Relaxed surfaces of Ba2Ta2O7 (Cmcm)

Miller indices refer to the conventional cell with roughly a = 4.1 Å, b = 27.4 Å, c = 5.9 Å. A slab's termination, or an adsorbate's site, needn't be the most stable one. Unless it was free, the lattice is the bulk crystal's, which may come from another functional.

A (001) slab (16 Ba, 56 O and 16 Ta atoms), relaxed in r2SCAN with the first 38 atoms held:
88
Lattice="8.0839 0 0 -2.021 13.6827 0 0 0 27.5901" pbc="T T F"
O 2.021 8.015 9.714
O 6.063 8.015 9.714
O 2.021 1.367 11.055
O 6.063 1.367 11.055
Ta 0 1.543 11.055
Ta 4.042 1.543 11.055
Ba 2.021 5.577 11.055
Ba 6.063 5.577 11.055
Ta 2.021 9.265 11.055
Ta 6.063 9.265 11.055
O 0 9.528 11.055
O 4.042 9.528 11.055
Ba 0 12.239 11.055
Ba 4.042 12.239 11.055
O 2.021 8.015 12.397
O 6.063 8.015 12.397
O 0 0 12.526
O 4.042 0 12.526
O 0 2.769 12.513
O 4.042 2.769 12.513
O 2.021 10.914 12.539
O 6.063 10.914 12.539
O 0 5.667 12.655
O 4.042 5.667 12.655
Ba 2.021 1.444 13.996
Ba 6.063 1.444 13.996
O 2.021 4.155 13.996
O 6.063 4.155 13.996
Ta 0 4.417 13.996
Ta 4.042 4.417 13.996
Ba 0 8.106 13.996
Ba 4.042 8.106 13.996
Ta 2.021 12.139 13.996
Ta 6.063 12.139 13.996
O 0 12.315 13.996
O 4.042 12.315 13.996
O 0 5.667 15.338
O 4.042 5.667 15.338
O 0.094 5.929 6.536
O 4.031 6.528 6.801
O 4.063 0.06 6.964
O 0.01 2.833 6.955
O 6.061 10.433 7.169
Ta 0.166 4.578 7.708
O 2.203 4.345 7.841
O 5.809 4.352 7.806
Ta 4.052 5.094 7.886
Ba 6.11 1.718 8.039
Ba 1.97 1.624 8.054
Ba -0.043 7.985 8.072
O 4.087 12.249 8.099
O -0.019 12.273 8.116
Ba 4.06 8.661 8.178
Ta 6.078 11.892 8.234
Ta 2.032 12.438 8.242
O -0.013 5.659 9.269
O 2.077 10.778 9.393
O 0.007 0.013 9.48
O 4.048 5.971 9.468
O 4.024 2.636 9.55
O 0.024 2.807 9.703
O 2.026 13.564 9.717
O 6.045 10.938 9.8
O 0 0.12 15.333
O 4.064 2.745 15.254
O 2.046 10.876 15.348
O 6.042 11.05 15.502
O 6.061 7.716 15.584
O 2.017 13.668 15.571
O -0.065 2.906 15.67
O 2.039 8.024 15.794
Ta 0.023 1.242 16.81
Ta 4.038 1.785 16.817
O 2.039 1.406 16.935
Ba 6.038 4.996 16.876
O 6.012 1.424 16.954
Ba 2.038 5.693 16.98
Ba 0.045 11.949 17.009
Ba 3.988 12.058 16.999
Ta 6.087 8.569 17.179
O -0.251 9.323 17.245
O 4.24 9.326 17.251
Ta 2.204 9.094 17.362
O 4.037 3.239 17.888
O 2.029 10.841 18.103
O 6.028 13.62 18.087
O 6.102 7.124 18.25
O 2.107 7.742 18.53

A (001) slab with H2O added as an adsorbate (16 Ba, 2 H, 57 O and 16 Ta atoms), relaxed in r2SCAN with the first 27 atoms held:
91
Lattice="8.0839 0 0 -2.021 13.6827 0 0 0 27.5901" pbc="T T F"
O 0.094 5.929 6.548
O 4.031 6.528 6.813
O 4.063 0.06 6.976
O 0.01 2.833 6.967
O 6.061 10.433 7.181
Ta 0.166 4.578 7.72
O 5.809 4.352 7.818
O 2.203 4.345 7.853
Ta 4.052 5.094 7.897
Ba 1.97 1.624 8.066
Ba 6.11 1.718 8.05
Ba -0.043 7.985 8.083
O 4.087 12.249 8.111
O -0.019 12.273 8.128
Ba 4.06 8.661 8.19
Ta 6.078 11.892 8.246
Ta 2.032 12.438 8.254
O -0.013 5.659 9.281
O 2.077 10.778 9.405
O 0.007 0.013 9.492
O 4.048 5.971 9.48
O 4.024 2.636 9.562
O 0.024 2.807 9.715
O 2.021 8.015 9.726
O 6.063 8.015 9.726
O 2.026 13.564 9.728
O 6.045 10.938 9.812
O 6.067 1.319 11.01
Ta -0.009 1.455 10.971
Ba 6.087 5.568 11
O 4.063 9.47 11.042
O 2.024 1.334 11.057
Ta 4.043 1.565 11.073
Ba 1.998 5.664 11.062
Ta 2.023 9.271 11.094
O -0.009 9.454 11.127
Ba 0.003 12.187 11.095
Ba 4.039 12.192 11.1
Ta 6.061 9.185 11.19
O 2.018 10.951 12.333
O 6.062 13.574 12.434
O 4.119 2.811 12.454
O 6.041 7.949 12.524
O 2.058 8.054 12.484
O 4.038 0.019 12.553
O -0.046 2.653 12.628
O 6.08 10.795 12.564
O 4.077 5.675 12.797
O -0.02 5.823 12.884
O 2.027 4.001 13.728
Ta -0.03 4.277 13.834
Ba 2.005 1.259 13.879
Ba 6.03 1.255 13.907
Ta 3.966 4.286 13.994
Ta 2.009 11.985 14.008
Ta 6.057 12.045 13.991
O -0.002 12.189 13.953
O 4.053 12.171 13.96
O 6.077 4.007 14.052
Ba 0.065 8.396 14.206
Ba 4.011 7.851 14.292
O 1.995 10.538 15.127
O -0.015 0.108 15.239
O 3.978 2.428 15.22
O 6.074 10.908 15.456
O 2.071 13.28 15.53
O 0.187 4.52 15.64
O 3.895 5.2 15.595
O 6.255 7.267 15.632
O 1.903 7.715 15.994
O 6.018 1.119 16.805
Ta 3.977 1.371 16.761
O 2.076 0.852 16.859
Ba 3.963 11.586 16.934
Ba 6.098 4.242 17.034
Ta -0.004 0.888 17.083
Ba 0.065 11.497 17.094
Ta 6.127 7.887 17.341
O 4.319 8.685 17.338
Ba 1.99 4.74 17.474
O -0.52 9.018 17.532
Ta 2.389 8.424 17.625
O 0.084 2.57 17.816
O 3.916 2.77 17.931
O 2.07 10.22 18.097
O 5.932 13.126 18.183
O 6.275 6.401 18.358
O 4.427 -0.001 18.666
H 5.318 0.363 18.819
O 2.191 7.052 18.774
H 3.895 0.28 19.421

A (001) slab with H2O added as an adsorbate (16 Ba, 2 H, 57 O and 16 Ta atoms), relaxed in r2SCAN with the first 27 atoms held:
91
Lattice="8.0839 0 0 -2.021 13.6827 0 0 0 27.5901" pbc="T T F"
O 0.094 5.929 6.548
O 4.031 6.528 6.813
O 4.063 0.06 6.976
O 0.01 2.833 6.967
O 6.061 10.433 7.181
Ta 0.166 4.578 7.72
O 5.809 4.352 7.818
O 2.203 4.345 7.853
Ta 4.052 5.094 7.897
Ba 1.97 1.624 8.066
Ba 6.11 1.718 8.05
Ba -0.043 7.985 8.083
O 4.087 12.249 8.111
O -0.019 12.273 8.128
Ba 4.06 8.661 8.19
Ta 6.078 11.892 8.246
Ta 2.032 12.438 8.254
O -0.013 5.659 9.281
O 2.077 10.778 9.405
O 0.007 0.013 9.492
O 4.048 5.971 9.48
O 4.024 2.636 9.562
O 0.024 2.807 9.715
O 2.021 8.015 9.726
O 6.063 8.015 9.726
O 2.026 13.564 9.728
O 6.045 10.938 9.812
O 6.06 1.339 11.039
Ta 0.002 1.503 11.007
Ba 6.109 5.479 11.011
Ba 1.976 5.625 11.03
O 2.031 1.343 11.061
Ta 4.047 1.588 11.086
Ta 2.005 9.272 11.092
O 4.06 9.435 11.111
O -0.009 9.491 11.063
Ba 0.001 12.211 11.083
Ba 4.041 12.206 11.084
Ta 6.092 9.159 11.186
O 4.087 2.894 12.436
O 2.018 10.977 12.37
O 6.137 7.926 12.532
O 1.974 8.06 12.489
O 6.048 10.757 12.54
O 6.073 13.552 12.462
O 4.03 0.065 12.571
O -0.019 2.66 12.604
O 0.002 5.618 12.782
O 4.033 5.766 12.753
Ba 2.002 1.326 13.871
Ba 6.088 1.357 13.886
O 2.032 4.042 13.934
Ta 6.055 11.984 13.939
Ta 4.036 4.4 13.969
Ta 2.023 12.039 14.009
O -0.02 12.194 13.991
O 4.044 12.254 13.951
O 6.054 4.13 14.079
Ta 0.059 4.308 14.064
Ba 4.015 8.103 14.155
Ba 0.083 7.959 14.358
O 4.048 2.549 15.166
O 2.087 10.65 15.187
O 6.045 13.654 15.261
O 5.99 10.885 15.436
O 3.957 5.363 15.544
O 0.135 5.46 15.526
O 2 13.414 15.581
O -0.082 2.735 15.67
O 6.003 7.465 15.793
O 2.15 7.877 16.138
Ta 0.038 1.055 16.749
Ta 4.019 1.595 16.725
O 2.022 1.18 16.862
O 5.982 1.252 16.893
Ba 6.072 4.58 16.876
Ba 0.015 11.677 16.975
Ba 3.999 11.901 16.963
Ba 2.06 5.353 17.311
Ta 6.101 8.19 17.452
O -0.397 9.121 17.451
O 4.385 9.128 17.644
Ta 2.442 8.814 17.721
O 3.944 3.007 17.857
O 5.989 13.401 18.009
O 2.025 10.607 18.125
O 6.236 6.705 18.503
O 2.205 7.501 18.918
O -0.144 4.898 19.078
H -0.738 5.717 19.063
H -0.019 4.677 20.004

A (001) slab with H2O added as an adsorbate (16 Ba, 2 H, 57 O and 16 Ta atoms), relaxed in r2SCAN with the first 27 atoms held:
91
Lattice="8.0839 0 0 -2.021 13.6827 0 0 0 27.5901" pbc="T T F"
O 0.094 5.929 6.548
O 4.031 6.528 6.813
O 4.063 0.06 6.976
O 0.01 2.833 6.967
O 6.061 10.433 7.181
Ta 0.166 4.578 7.72
O 5.809 4.352 7.818
O 2.203 4.345 7.853
Ta 4.052 5.094 7.897
Ba 1.97 1.624 8.066
Ba 6.11 1.718 8.05
Ba -0.043 7.985 8.083
O 4.087 12.249 8.111
O -0.019 12.273 8.128
Ba 4.06 8.661 8.19
Ta 6.078 11.892 8.246
Ta 2.032 12.438 8.254
O -0.013 5.659 9.281
O 2.077 10.778 9.405
O 0.007 0.013 9.492
O 4.048 5.971 9.48
O 4.024 2.636 9.562
O 0.024 2.807 9.715
O 2.021 8.015 9.726
O 6.063 8.015 9.726
O 2.026 13.564 9.728
O 6.045 10.938 9.812
O 6.053 1.34 11.042
Ta 0.002 1.507 11.002
Ba 6.108 5.515 11.042
O -0.007 9.507 11.044
O 2.036 1.344 11.061
Ta 4.046 1.602 11.099
Ba 1.983 5.622 11.066
Ta 1.994 9.271 11.071
O 4.057 9.441 11.12
Ba -0.016 12.227 11.081
Ba 4.059 12.218 11.08
Ta 6.093 9.183 11.183
O 2.02 10.973 12.344
O 4.073 2.898 12.463
O 6.145 7.947 12.523
O 1.96 8.072 12.479
O 6.049 10.799 12.533
O 6.076 13.569 12.453
O 4.026 0.056 12.603
O -0.02 2.683 12.56
O -0.004 5.592 12.798
O 4.029 5.802 12.877
Ba 1.953 1.322 13.883
Ba 6.151 1.344 13.884
O 2.034 4.034 13.965
Ta 4.05 4.392 14.033
Ta 2.031 11.986 13.95
Ta 6.063 12.021 13.986
O 0.002 12.184 14.012
O 4.024 12.247 13.951
O 6.036 4.099 14.11
Ta 0.065 4.259 14.08
Ba 4.016 8.276 14.115
Ba 0.069 7.913 14.357
O 2.108 10.604 15.138
O 4.054 2.479 15.253
O 6.038 13.608 15.297
O -0.047 2.612 15.45
O 5.971 10.813 15.397
O 0.087 5.4 15.564
O 3.946 5.186 15.699
O 5.945 7.461 15.683
O 2.006 13.326 15.684
O 2.176 7.828 16.113
Ta 4.07 1.327 16.643
O 2.07 1.09 16.841
Ta 0.11 1.135 16.881
O 5.964 1.201 16.878
Ba 6.129 4.408 16.955
Ba -0.011 11.577 16.957
Ba 4.07 11.84 16.961
Ba 1.953 5.369 17.287
Ta 6.092 8.073 17.384
O -0.39 9.002 17.383
Ta 2.456 8.758 17.703
O 4.397 9.05 17.655
O 6.02 13.356 17.985
O 2.036 10.554 18.083
O 3.929 2.546 18.23
O 0.047 2.722 18.19
O 6.235 6.544 18.343
H 3.149 2.478 18.787
O 2.175 7.438 18.887
H -0.101 2.471 19.108

A (001) slab (16 Ba, 56 O and 16 Ta atoms), relaxed in r2SCAN with the first 27 atoms held:
88
Lattice="8.0839 0 0 -2.021 13.6827 0 0 0 27.5901" pbc="T T F"
O 0.094 5.929 6.548
O 4.031 6.528 6.813
O 4.063 0.06 6.976
O 0.01 2.833 6.967
O 6.061 10.433 7.181
Ta 0.166 4.578 7.72
O 5.809 4.352 7.818
O 2.203 4.345 7.853
Ta 4.052 5.094 7.897
Ba 1.97 1.624 8.066
Ba 6.11 1.718 8.05
Ba -0.043 7.985 8.083
O 4.087 12.249 8.111
O -0.019 12.273 8.128
Ba 4.06 8.661 8.19
Ta 6.078 11.892 8.246
Ta 2.032 12.438 8.254
O -0.013 5.659 9.281
O 2.077 10.778 9.405
O 0.007 0.013 9.492
O 4.048 5.971 9.48
O 4.024 2.636 9.562
O 0.024 2.807 9.715
O 2.021 8.015 9.726
O 6.063 8.015 9.726
O 2.026 13.564 9.728
O 6.045 10.938 9.812
O 6.06 1.343 11.041
Ta 0.001 1.503 11.009
Ba 6.11 5.489 11.014
Ba 1.977 5.631 11.031
O 2.031 1.346 11.062
Ta 4.046 1.588 11.087
Ta 2.002 9.274 11.091
O 4.06 9.435 11.113
O -0.009 9.494 11.06
Ba 0.001 12.212 11.086
Ba 4.041 12.206 11.086
Ta 6.093 9.161 11.184
O 4.084 2.896 12.438
O 2.02 10.975 12.37
O 6.141 7.921 12.522
O 1.97 8.058 12.481
O 6.046 10.752 12.543
O 6.074 13.55 12.457
O 4.031 0.066 12.568
O -0.018 2.656 12.613
O 0.004 5.611 12.788
O 4.031 5.764 12.764
Ba 2.004 1.32 13.874
Ba 6.087 1.35 13.89
Ta 6.053 11.979 13.944
O 4.045 12.248 13.95
O 2.031 4.04 13.953
Ta 4.037 4.393 13.97
Ta 2.022 12.033 14.017
O -0.019 12.186 13.992
O 6.054 4.126 14.085
Ta 0.055 4.305 14.071
Ba 4.016 8.147 14.137
Ba 0.083 7.969 14.357
O 4.048 2.536 15.162
O 2.091 10.636 15.187
O 6.049 13.654 15.253
O 5.988 10.88 15.438
O 0.13 5.459 15.533
O 3.961 5.343 15.559
O 2.001 13.404 15.574
O -0.079 2.742 15.709
O 5.991 7.472 15.736
O 2.16 7.847 16.093
Ta 4.024 1.593 16.727
Ta 0.043 1.042 16.75
O 2.025 1.17 16.865
O 5.978 1.235 16.898
Ba 6.056 4.63 16.887
Ba 0.01 11.651 16.989
Ba 3.994 11.883 16.981
Ba 2.083 5.366 17.251
Ta 6.099 8.181 17.406
O -0.356 9.072 17.398
O 4.362 9.107 17.6
Ta 2.415 8.797 17.681
O 3.946 3.016 17.843
O 5.993 13.389 18.01
O 2.025 10.592 18.117
O 6.202 6.681 18.403
O 2.196 7.464 18.859
